Relaxed structures from a DFT study of these cases:
- the reaction BuSH → SBu* + H* (by S-H scission; BuSH = butanethiol) on hydroxylated monoclinic ZrO2(-111), with 4.5 bridging OH per nm²
- the reaction OH* + BuSH → SBu* + H2O (BuSH = butanethiol) on hydroxylated monoclinic ZrO2(-111), with 4.5 bridging OH per nm²
- butanethiol adsorbed on hydroxylated monoclinic ZrO2(-111), with 4.5 bridging OH per nm²

They can include metastable forms and reference structures, such as a clean host or a free molecule. Learned potentials proposed many of the starting structures, and made any amorphous part.

A slab (H12O78Zr36), relaxed in r2SCAN+rVV10 with the first 45 atoms held:
126
Lattice="11.9703 0 0 -4.9808 11.1149 0 0 0 32.5" pbc="T T F"
H 0.136 2.003 6.001
H 6.455 5.707 6.001
H 0.808 9.414 6
H 7.439 2.71 6.131
H 1.79 6.416 6.131
H -3.862 10.115 6.135
O -0.314 2.757 6.399
O 6.005 6.461 6.4
O 0.357 10.167 6.4
O 7.946 3.331 6.665
O 2.297 7.037 6.664
O -3.355 10.739 6.665
O 10.665 0.424 7.316
O 5.014 4.129 7.315
O -0.636 7.834 7.316
O 4.15 0.677 7.63
O 8.146 0.699 7.563
Zr 9.684 2.355 7.648
O -1.501 4.382 7.631
O 2.496 4.404 7.561
Zr 4.033 6.059 7.648
O -3.154 8.109 7.562
O 4.819 8.087 7.63
Zr -1.617 9.764 7.648
Zr 3.741 2.632 8.046
Zr -1.91 6.337 8.046
Zr 4.411 10.042 8.046
Zr 6.226 0.108 8.101
Zr 0.575 3.813 8.1
Zr 6.894 7.518 8.101
O 1.75 2.014 8.175
O 8.07 5.719 8.178
O 2.42 9.424 8.178
Zr 0.501 0.4 8.405
Zr 6.821 4.106 8.405
Zr 1.17 7.811 8.405
O 5.89 2.14 8.743
O 0.24 5.845 8.743
O 6.559 9.55 8.743
O -0.659 2.231 9.026
O 5.661 5.936 9.027
O 0.01 9.641 9.027
O 8.57 3.07 9.241
O 2.919 6.775 9.241
O -2.731 10.48 9.24
O 3.789 3.015 9.979
O -1.86 6.703 10
O 4.473 10.433 9.99
O 6.679 0.179 10.303
O 1.027 3.905 10.307
O 7.36 7.598 10.333
O 0.243 0.308 10.541
O 6.567 4.03 10.541
O 0.912 7.725 10.547
Zr 5.563 2.027 10.837
Zr -0.097 5.734 10.85
Zr 6.227 9.443 10.86
O 4.25 0.462 11.04
O -1.409 4.166 11.041
O 4.919 7.883 11.021
Zr -0.27 2.328 11.126
Zr 6.042 6.043 11.176
Zr 0.391 9.742 11.17
Zr 8.608 3.54 11.286
Zr 2.969 7.271 11.259
Zr -2.676 10.951 11.258
O 9.758 1.732 11.444
O 4.086 5.45 11.405
O -1.567 9.122 11.406
Zr 8.422 0.169 11.58
Zr 2.776 3.879 11.572
Zr -2.876 7.554 11.612
O 1.792 1.867 11.863
O 8.098 5.554 11.927
O 2.459 9.297 11.887
O 7.29 1.986 12.06
O 1.651 5.708 12.112
O -3.997 9.395 12.128
O 4.56 2.96 12.404
O -1.102 6.585 12.469
O 5.22 10.325 12.456
O -0.169 2.871 13.138
O 6.095 6.519 13.202
O 0.427 10.156 13.192
O 3.34 7.379 13.396
O -2.309 11.064 13.396
O 8.916 3.614 13.487
O 8.125 0.072 13.69
O 2.451 3.75 13.672
O -3.213 7.431 13.724
Zr 1.564 1.763 14.012
Zr 2.181 9.195 14.034
Zr 7.829 5.468 14.075
O 0.256 0.204 14.256
Zr 2.151 5.804 14.327
O 0.945 7.586 14.329
Zr -3.555 9.483 14.342
Zr 7.703 2.015 14.432
Zr 4.572 3.249 14.352
Zr -1.054 6.95 14.415
Zr 5.253 10.732 14.401
O 6.591 3.857 14.518
O 5.684 1.424 14.562
Zr -1.225 3.549 14.662
O 0.225 5.19 14.849
O 4.181 5.228 14.79
Zr 4.975 7.292 14.783
O -1.47 8.901 14.805
O 6.477 8.932 14.799
Zr -0.69 10.945 14.774
O 9.84 1.648 14.929
O -2.311 5.377 15.133
O 3.992 9.215 15.11
O 3.29 1.787 15.156
O 0.432 2.574 15.73
O 6.68 6.336 15.774
O 1.098 10.071 15.754
O 3.06 6.875 16.036
O -2.665 10.549 16.018
H 0.954 3.195 16.249
H 1.649 10.736 16.195
H 1.866 0.184 16.424
O 7.662 1.801 16.44
H 6.444 5.602 16.352
H 2.618 7.628 16.444
H 6.833 1.953 16.9

A slab (H12O78Zr36), relaxed in r2SCAN+rVV10 with the first 45 atoms held:
126
Lattice="11.9703 0 0 -4.9808 11.1149 0 0 0 32.5" pbc="T T F"
H 0.136 2.003 6.001
H 6.455 5.707 6.001
H 0.808 9.414 6
H 7.439 2.71 6.131
H 1.79 6.416 6.131
H -3.862 10.115 6.135
O -0.314 2.757 6.399
O 6.005 6.461 6.4
O 0.357 10.167 6.4
O 7.946 3.331 6.665
O 2.297 7.037 6.664
O -3.355 10.739 6.665
O 10.665 0.424 7.316
O 5.014 4.129 7.315
O -0.636 7.834 7.316
O 4.15 0.677 7.63
O 8.146 0.699 7.563
Zr 9.684 2.355 7.648
O -1.501 4.382 7.631
O 2.496 4.404 7.561
Zr 4.033 6.059 7.648
O -3.154 8.109 7.562
O 4.819 8.087 7.63
Zr -1.617 9.764 7.648
Zr 3.741 2.632 8.046
Zr -1.91 6.337 8.046
Zr 4.411 10.042 8.046
Zr 6.226 0.108 8.101
Zr 0.575 3.813 8.1
Zr 6.894 7.518 8.101
O 1.75 2.014 8.175
O 8.07 5.719 8.178
O 2.42 9.424 8.178
Zr 0.501 0.4 8.405
Zr 6.821 4.106 8.405
Zr 1.17 7.811 8.405
O 5.89 2.14 8.743
O 0.24 5.845 8.743
O 6.559 9.55 8.743
O -0.659 2.231 9.026
O 5.661 5.936 9.027
O 0.01 9.641 9.027
O 8.57 3.07 9.241
O 2.919 6.775 9.241
O -2.731 10.48 9.24
O 3.796 3.01 9.989
O -1.854 6.719 9.986
O 4.466 10.42 9.989
O 6.685 0.195 10.319
O 1.036 3.899 10.316
O 7.354 7.607 10.318
O 0.243 0.315 10.545
O 6.561 4.019 10.546
O 0.911 7.724 10.546
Zr 5.562 2.031 10.846
Zr -0.088 5.734 10.843
Zr 6.231 9.44 10.843
O 4.246 0.464 11.017
O -1.405 4.169 11.011
O 4.916 7.874 11.018
Zr -0.283 2.341 11.169
Zr 6.036 6.044 11.172
Zr 0.386 9.749 11.17
Zr 8.619 3.556 11.262
Zr 2.968 7.258 11.264
Zr -2.682 10.968 11.263
O 9.741 1.726 11.419
O 4.092 5.428 11.417
O -1.562 9.139 11.418
Zr 8.424 0.16 11.587
Zr 2.774 3.863 11.588
Zr -2.878 7.572 11.584
O 1.776 1.874 11.889
O 8.095 5.578 11.885
O 2.448 9.282 11.886
O 7.303 1.994 12.115
O 1.652 5.696 12.112
O -4.002 9.41 12.119
O 4.542 2.882 12.443
O -1.114 6.593 12.432
O 5.221 10.302 12.439
O -0.221 2.834 13.19
O 6.09 6.533 13.198
O 0.444 10.237 13.195
O 9 3.658 13.398
O 3.339 7.357 13.399
O -2.324 11.074 13.402
O 8.098 0.044 13.688
O 2.445 3.748 13.692
O -3.211 7.459 13.685
Zr 1.527 1.793 14.031
Zr 7.843 5.486 14.026
Zr 2.194 9.182 14.025
O 0.278 0.177 14.345
Zr 7.775 2.081 14.335
O 6.595 3.877 14.262
Zr 2.111 5.779 14.34
O 0.939 7.58 14.279
Zr -3.527 9.495 14.333
Zr 4.606 3.256 14.384
Zr -1.055 6.962 14.369
Zr 5.269 10.657 14.378
O 9.841 1.498 14.823
Zr -1.345 3.564 14.779
O 0.171 5.179 14.801
O 4.191 5.214 14.792
Zr 4.966 7.237 14.791
O -1.462 8.923 14.774
Zr -0.674 10.949 14.789
O 5.855 1.488 14.874
O 6.512 8.893 14.863
O 3.335 1.751 15.107
O -2.336 5.484 15.123
O 3.992 9.168 15.117
O 0.349 2.57 15.771
O 6.708 6.263 15.766
O 1.063 9.971 15.764
O 8.669 3.146 16.033
O 3.007 6.837 16.033
O -2.588 10.536 16.051
H 0.017 1.802 16.248
H 7.219 6.885 16.294
H 1.572 10.598 16.29
H 8.219 3.9 16.432
H 2.554 7.586 16.435
H 1.995 0.195 16.464

A slab (C4H22O78SZr36), relaxed in r2SCAN+rVV10 with the first 45 atoms held:
141
Lattice="11.9703 0 0 -4.9808 11.1149 0 0 0 32.5" pbc="T T F"
H 0.136 2.003 6.001
H 6.455 5.707 6.001
H 0.808 9.414 6
H 7.439 2.71 6.131
H 1.79 6.416 6.131
H -3.862 10.115 6.135
O -0.314 2.757 6.399
O 6.005 6.461 6.4
O 0.357 10.167 6.4
O 7.946 3.331 6.665
O 2.297 7.037 6.664
O -3.355 10.739 6.665
O 10.665 0.424 7.316
O 5.014 4.129 7.315
O -0.636 7.834 7.316
O 4.15 0.677 7.63
O 8.146 0.699 7.563
Zr 9.684 2.355 7.648
O -1.501 4.382 7.631
O 2.496 4.404 7.561
Zr 4.033 6.059 7.648
O -3.154 8.109 7.562
O 4.819 8.087 7.63
Zr -1.617 9.764 7.648
Zr 3.741 2.632 8.046
Zr -1.91 6.337 8.046
Zr 4.411 10.042 8.046
Zr 6.226 0.108 8.101
Zr 0.575 3.813 8.1
Zr 6.894 7.518 8.101
O 1.75 2.014 8.175
O 8.07 5.719 8.178
O 2.42 9.424 8.178
Zr 0.501 0.4 8.405
Zr 6.821 4.106 8.405
Zr 1.17 7.811 8.405
O 5.89 2.14 8.743
O 0.24 5.845 8.743
O 6.559 9.55 8.743
O -0.659 2.231 9.026
O 5.661 5.936 9.027
O 0.01 9.641 9.027
O 8.57 3.07 9.241
O 2.919 6.775 9.241
O -2.731 10.48 9.24
O 3.792 3 9.988
O -1.856 6.712 9.995
O 4.47 10.435 9.988
O 6.688 0.191 10.321
O 1.032 3.905 10.307
O 7.351 7.6 10.332
O 0.242 0.313 10.541
O 6.57 4.019 10.544
O 0.912 7.725 10.546
Zr 5.563 2.024 10.842
Zr -0.092 5.738 10.849
Zr 6.206 9.454 10.891
O 4.25 0.469 11.046
O -1.411 4.177 11.02
O 4.912 7.872 11.029
Zr -0.265 2.328 11.124
Zr 6.041 6.045 11.166
Zr 0.393 9.75 11.167
Zr 8.618 3.56 11.269
Zr 2.966 7.255 11.257
Zr -2.684 10.957 11.256
O 4.081 5.44 11.395
O -1.565 9.132 11.405
O 9.756 1.746 11.451
Zr 8.47 0.142 11.604
Zr 2.775 3.871 11.586
Zr -2.881 7.563 11.597
O 1.788 1.87 11.87
O 8.094 5.573 11.904
O 2.452 9.284 11.893
O 7.301 1.984 12.117
O 1.644 5.7 12.121
O -3.994 9.396 12.117
O 4.581 2.968 12.423
O -1.094 6.606 12.466
O 5.2 10.302 12.469
O -0.164 2.909 13.116
O 6.087 6.484 13.199
O 0.428 10.157 13.196
O 8.893 3.673 13.443
O 3.299 7.353 13.399
O -2.331 11.067 13.389
O 8.129 0.047 13.718
O 2.445 3.74 13.683
O -3.221 7.437 13.71
Zr 1.526 1.769 14.031
Zr 2.183 9.181 14.016
Zr 7.817 5.485 14.069
O 0.215 0.201 14.175
Zr 7.687 2.026 14.299
Zr 2.147 5.787 14.348
Zr -3.603 9.487 14.323
Zr 4.57 3.236 14.378
Zr -1.067 6.964 14.41
O 0.95 7.597 14.452
O 5.703 1.405 14.554
Zr -1.234 3.6 14.627
O 6.623 3.829 14.619
Zr 5.226 10.742 14.563
Zr -0.732 10.959 14.745
O 0.201 5.198 14.787
O 4.191 5.212 14.76
Zr 4.967 7.276 14.777
O -1.49 8.913 14.825
O 6.456 8.903 14.765
O 9.724 1.767 14.911
O 3.292 1.773 15.135
O -2.329 5.409 15.136
O 3.954 9.149 15.097
O 0.327 2.547 15.705
O 6.676 6.341 15.775
O 1.034 10.106 15.81
O -2.724 10.566 15.991
O 3.111 6.816 16.066
H -0.023 1.83 16.268
H 6.964 0.447 16.41
O 7.583 1.211 16.419
H 6.45 5.607 16.357
H 0.795 9.389 16.406
H 1.78 0.134 16.476
H 2.703 7.586 16.474
H 8.444 0.875 16.788
S 10.466 0.1 17.138
H 7.422 8.888 17.255
H 4.94 8.918 17.533
C 5.576 9.635 18.061
C 6.978 9.07 18.238
H -2.227 9.19 18.213
H -3.993 10.931 18.619
H 6.885 8.084 18.713
H 5.12 9.816 19.038
C -4.061 9.937 19.072
C -2.673 9.325 19.202
H -2.719 8.348 19.689
H -2.007 9.959 19.791
H -4.501 10.089 20.065

A slab (C4H20O77SZr36), relaxed in r2SCAN+rVV10 with the first 45 atoms held:
138
Lattice="11.9703 0 0 -4.9808 11.1149 0 0 0 32.5" pbc="T T F"
H 0.136 2.003 6.001
H 6.455 5.707 6.001
H 0.808 9.414 6
H 7.439 2.71 6.131
H 1.79 6.416 6.131
H -3.862 10.115 6.135
O -0.314 2.757 6.399
O 6.005 6.461 6.4
O 0.357 10.167 6.4
O 7.946 3.331 6.665
O 2.297 7.037 6.664
O -3.355 10.739 6.665
O 10.665 0.424 7.316
O 5.014 4.129 7.315
O -0.636 7.834 7.316
O 4.15 0.677 7.63
O 8.146 0.699 7.563
Zr 9.684 2.355 7.648
O -1.501 4.382 7.631
O 2.496 4.404 7.561
Zr 4.033 6.059 7.648
O -3.154 8.109 7.562
O 4.819 8.087 7.63
Zr -1.617 9.764 7.648
Zr 3.741 2.632 8.046
Zr -1.91 6.337 8.046
Zr 4.411 10.042 8.046
Zr 6.226 0.108 8.101
Zr 0.575 3.813 8.1
Zr 6.894 7.518 8.101
O 1.75 2.014 8.175
O 8.07 5.719 8.178
O 2.42 9.424 8.178
Zr 0.501 0.4 8.405
Zr 6.821 4.106 8.405
Zr 1.17 7.811 8.405
O 5.89 2.14 8.743
O 0.24 5.845 8.743
O 6.559 9.55 8.743
O -0.659 2.231 9.026
O 5.661 5.936 9.027
O 0.01 9.641 9.027
O 8.57 3.07 9.241
O 2.919 6.775 9.241
O -2.731 10.48 9.24
O 3.798 3.009 9.99
O -1.859 6.71 9.989
O 4.468 10.421 9.988
O 6.685 0.198 10.318
O 1.033 3.899 10.316
O 7.355 7.602 10.321
O 0.242 0.313 10.545
O 6.566 4.019 10.546
O 0.907 7.722 10.544
Zr 5.559 2.032 10.845
Zr -0.09 5.735 10.844
Zr 6.232 9.437 10.844
O 4.249 0.464 11.022
O -1.406 4.168 11.033
O 4.916 7.874 11.016
Zr -0.276 2.336 11.167
Zr 6.036 6.041 11.173
Zr 0.385 9.747 11.169
Zr 8.622 3.552 11.271
Zr 2.967 7.258 11.26
Zr -2.682 10.966 11.262
O 9.74 1.727 11.422
O 4.089 5.43 11.41
O -1.564 9.136 11.414
Zr 8.424 0.156 11.58
Zr 2.775 3.863 11.59
Zr -2.879 7.569 11.59
O 1.791 1.871 11.876
O 8.097 5.569 11.902
O 2.445 9.281 11.877
O 7.3 1.996 12.118
O 1.651 5.696 12.111
O -4.003 9.41 12.117
O 4.56 2.903 12.448
O -1.111 6.601 12.433
O 5.215 10.298 12.437
O -0.196 2.82 13.178
O 6.081 6.521 13.194
O 0.436 10.221 13.194
O 8.97 3.648 13.45
O 3.331 7.361 13.392
O -2.321 11.071 13.402
O 8.079 0.033 13.674
O 2.449 3.747 13.688
O -3.219 7.466 13.688
Zr 1.537 1.781 14.03
Zr 7.829 5.485 14.042
Zr 2.186 9.181 14.022
O 0.271 0.177 14.324
Zr 7.758 2.054 14.318
Zr 2.119 5.783 14.334
O 0.936 7.581 14.279
Zr -3.535 9.498 14.333
Zr 4.604 3.255 14.394
O 6.606 3.867 14.367
Zr -1.06 6.978 14.371
Zr 5.264 10.666 14.373
O 5.834 1.461 14.828
O 9.81 1.516 14.759
Zr -1.287 3.601 14.763
O 0.178 5.195 14.801
O 4.187 5.22 14.787
Zr 4.956 7.251 14.786
O -1.469 8.927 14.784
Zr -0.674 10.95 14.789
O 6.503 8.904 14.858
O 3.337 1.753 15.114
O -2.336 5.484 15.088
O 3.986 9.176 15.112
O 0.41 2.594 15.74
O 6.682 6.324 15.757
O 1.062 9.97 15.766
O 3.006 6.847 16.028
O -2.604 10.541 16.052
H 7.174 6.985 16.256
H 1.576 10.585 16.301
H 0.095 1.952 16.384
H 2.55 7.594 16.432
H 1.974 0.196 16.466
S 8.942 2.906 16.708
H 7.76 4.957 17.145
H -2.969 6.948 17.144
H -1.454 4.969 17.457
H -0.505 7.209 17.506
C 8.46 4.354 17.721
C -2.285 5.182 18.137
C -2.522 6.69 18.112
H -1.41 8.56 18.189
C -1.235 7.487 18.277
H 7.922 3.975 18.592
H 8.721 6.978 18.879
H -1.941 4.876 19.13
H -0.763 7.287 19.242

A slab (C4H20O77SZr36), relaxed in r2SCAN+rVV10 with the first 45 atoms held:
138
Lattice="11.9703 0 0 -4.9808 11.1149 0 0 0 32.5" pbc="T T F"
H 0.136 2.003 6.001
H 6.455 5.707 6.001
H 0.808 9.414 6
H 7.439 2.71 6.131
H 1.79 6.416 6.131
H -3.862 10.115 6.135
O -0.314 2.757 6.399
O 6.005 6.461 6.4
O 0.357 10.167 6.4
O 7.946 3.331 6.665
O 2.297 7.037 6.664
O -3.355 10.739 6.665
O 10.665 0.424 7.316
O 5.014 4.129 7.315
O -0.636 7.834 7.316
O 4.15 0.677 7.63
O 8.146 0.699 7.563
Zr 9.684 2.355 7.648
O -1.501 4.382 7.631
O 2.496 4.404 7.561
Zr 4.033 6.059 7.648
O -3.154 8.109 7.562
O 4.819 8.087 7.63
Zr -1.617 9.764 7.648
Zr 3.741 2.632 8.046
Zr -1.91 6.337 8.046
Zr 4.411 10.042 8.046
Zr 6.226 0.108 8.101
Zr 0.575 3.813 8.1
Zr 6.894 7.518 8.101
O 1.75 2.014 8.175
O 8.07 5.719 8.178
O 2.42 9.424 8.178
Zr 0.501 0.4 8.405
Zr 6.821 4.106 8.405
Zr 1.17 7.811 8.405
O 5.89 2.14 8.743
O 0.24 5.845 8.743
O 6.559 9.55 8.743
O -0.659 2.231 9.026
O 5.661 5.936 9.027
O 0.01 9.641 9.027
O 8.57 3.07 9.241
O 2.919 6.775 9.241
O -2.731 10.48 9.24
O 3.796 3.014 9.987
O -1.856 6.711 9.99
O 4.47 10.426 9.986
O 6.684 0.192 10.313
O 1.032 3.901 10.316
O 7.356 7.601 10.321
O 0.241 0.314 10.545
O 6.565 4.022 10.545
O 0.909 7.723 10.545
Zr 5.56 2.03 10.841
Zr -0.089 5.736 10.844
Zr 6.232 9.439 10.846
O 4.248 0.463 11.017
O -1.406 4.167 11.028
O 4.917 7.874 11.011
Zr -0.279 2.338 11.168
Zr 6.038 6.043 11.173
Zr 0.385 9.748 11.17
Zr 8.62 3.552 11.271
Zr 2.969 7.263 11.259
Zr -2.681 10.964 11.26
O 9.745 1.727 11.429
O 4.09 5.434 11.415
O -1.562 9.133 11.416
Zr 8.423 0.157 11.577
Zr 2.775 3.867 11.583
Zr -2.877 7.565 11.591
O 1.785 1.874 11.876
O 8.099 5.569 11.902
O 2.446 9.286 11.879
O 7.299 1.994 12.096
O 1.652 5.7 12.111
O -3.999 9.404 12.111
O 4.549 2.897 12.438
O -1.106 6.593 12.441
O 5.206 10.291 12.439
O -0.204 2.846 13.188
O 6.089 6.53 13.196
O 0.437 10.225 13.196
O 3.343 7.37 13.391
O -2.299 11.071 13.395
O 8.97 3.649 13.451
O 8.09 0.046 13.679
O 2.451 3.754 13.685
O -3.208 7.461 13.692
Zr 1.54 1.777 14.02
Zr 7.839 5.481 14.044
Zr 2.192 9.19 14.023
O 0.266 0.184 14.235
Zr 7.744 2.054 14.322
O 6.592 3.871 14.33
Zr 2.128 5.793 14.325
O 0.941 7.585 14.264
Zr -3.54 9.497 14.325
Zr 4.594 3.259 14.381
Zr -1.049 6.974 14.379
Zr 5.269 10.687 14.374
O 5.806 1.465 14.804
O 9.837 1.547 14.762
Zr -1.295 3.571 14.777
O 4.187 5.226 14.794
Zr 4.967 7.264 14.784
O -1.465 8.924 14.804
Zr -0.681 10.952 14.788
O 0.203 5.2 14.866
O 6.505 8.922 14.857
O 3.317 1.769 15.128
O -2.317 5.466 15.099
O 3.993 9.185 15.109
O 0.417 2.553 15.747
O 6.705 6.324 15.746
O 1.069 9.982 15.762
O 3.015 6.858 16.027
O -2.667 10.548 16.03
H 0.918 3.114 16.348
H 7.209 6.92 16.31
H 1.585 10.601 16.292
H 1.855 0.177 16.436
H 2.563 7.609 16.431
S 8.684 2.816 16.678
H 6.842 4.334 17.053
H 8.917 5.679 17.372
C 7.667 3.971 17.668
C 8.463 5.147 18.213
H -3.336 7.93 18.449
H 7.248 3.381 18.488
H 6.686 6.33 18.48
H 9.295 4.779 18.824
C 7.605 6.107 19.034
C 8.339 7.402 19.361
H -2.719 7.204 19.928
H 7.72 8.082 19.949
H 7.284 5.615 19.957

A slab (C4H22O78SZr36), relaxed in r2SCAN+rVV10 with the first 45 atoms held:
141
Lattice="11.9703 0 0 -4.9808 11.1149 0 0 0 32.5" pbc="T T F"
H 0.136 2.003 6.001
H 6.455 5.707 6.001
H 0.808 9.414 6
H 7.439 2.71 6.131
H 1.79 6.416 6.131
H -3.862 10.115 6.135
O -0.314 2.757 6.399
O 6.005 6.461 6.4
O 0.357 10.167 6.4
O 7.946 3.331 6.665
O 2.297 7.037 6.664
O -3.355 10.739 6.665
O 10.665 0.424 7.316
O 5.014 4.129 7.315
O -0.636 7.834 7.316
O 4.15 0.677 7.63
O 8.146 0.699 7.563
Zr 9.684 2.355 7.648
O -1.501 4.382 7.631
O 2.496 4.404 7.561
Zr 4.033 6.059 7.648
O -3.154 8.109 7.562
O 4.819 8.087 7.63
Zr -1.617 9.764 7.648
Zr 3.741 2.632 8.046
Zr -1.91 6.337 8.046
Zr 4.411 10.042 8.046
Zr 6.226 0.108 8.101
Zr 0.575 3.813 8.1
Zr 6.894 7.518 8.101
O 1.75 2.014 8.175
O 8.07 5.719 8.178
O 2.42 9.424 8.178
Zr 0.501 0.4 8.405
Zr 6.821 4.106 8.405
Zr 1.17 7.811 8.405
O 5.89 2.14 8.743
O 0.24 5.845 8.743
O 6.559 9.55 8.743
O -0.659 2.231 9.026
O 5.661 5.936 9.027
O 0.01 9.641 9.027
O 8.57 3.07 9.241
O 2.919 6.775 9.241
O -2.731 10.48 9.24
O 3.794 3.016 9.979
O -1.861 6.698 9.997
O 4.471 10.429 9.988
O 6.681 0.181 10.305
O 1.025 3.906 10.312
O 7.358 7.596 10.328
O 0.24 0.31 10.544
O 6.569 4.027 10.542
O 0.911 7.724 10.544
Zr 5.563 2.027 10.836
Zr -0.095 5.736 10.848
Zr 6.228 9.443 10.857
O 4.252 0.463 11.036
O 4.919 7.88 11.02
O -1.406 4.165 11.061
Zr -0.272 2.333 11.156
Zr 6.04 6.042 11.171
Zr 0.389 9.742 11.169
Zr 8.613 3.537 11.286
Zr 2.969 7.268 11.258
Zr -2.679 10.956 11.254
O 9.751 1.728 11.439
O 4.087 5.448 11.403
O -1.568 9.125 11.399
Zr 8.422 0.162 11.576
Zr 2.776 3.878 11.57
Zr -2.877 7.561 11.602
O 1.8 1.871 11.852
O 8.1 5.55 11.922
O 2.455 9.289 11.886
O 7.291 1.987 12.075
O 1.651 5.708 12.114
O -3.999 9.397 12.118
O 4.566 2.953 12.405
O -1.096 6.607 12.454
O 5.211 10.315 12.451
O -0.186 2.817 13.179
O 6.09 6.517 13.197
O 0.425 10.157 13.192
O 3.339 7.37 13.4
O -2.307 11.058 13.39
O 8.923 3.608 13.508
O 8.111 0.06 13.683
O 2.457 3.749 13.665
O -3.219 7.443 13.706
Zr 1.56 1.758 14.002
Zr 2.182 9.189 14.031
Zr 7.824 5.47 14.055
O 0.254 0.178 14.237
Zr 2.149 5.794 14.332
O 0.947 7.581 14.333
Zr -3.561 9.481 14.336
Zr 7.716 2.011 14.398
Zr 4.574 3.244 14.351
Zr -1.055 6.963 14.397
Zr 5.251 10.724 14.396
O 6.595 3.856 14.516
O 5.704 1.423 14.592
Zr -1.231 3.571 14.755
O 0.212 5.189 14.845
O 4.183 5.22 14.803
Zr 4.973 7.289 14.783
O -1.475 8.907 14.811
O 6.475 8.913 14.811
Zr -0.693 10.946 14.769
O 9.805 1.607 14.933
O 3.303 1.777 15.145
O -2.323 5.421 15.086
O 3.987 9.21 15.113
O 0.494 2.526 15.696
O 6.665 6.307 15.785
O 1.091 10.054 15.757
O 3.05 6.866 16.041
O -2.681 10.552 16.02
H 6.35 5.52 16.244
H 1.637 10.707 16.216
H 1.84 0.192 16.404
H 0.945 3.005 16.395
H 2.601 7.622 16.438
O 7.663 1.884 16.472
H 6.808 2.054 16.877
H 8.977 2.697 17.224
H -0.826 5.991 17.245
H 8.67 5.295 17.296
H -2.68 7.664 17.375
S 10.141 3.406 17.517
H -0.301 8.501 17.454
C 9.412 4.998 18.035
C -1.469 6.056 18.132
C -2.04 7.466 18.244
C -0.951 8.525 18.332
H -1.382 9.525 18.38
H 8.924 4.849 19
H -0.818 5.845 18.987
H -2.696 7.525 19.12
H -0.327 8.373 19.217
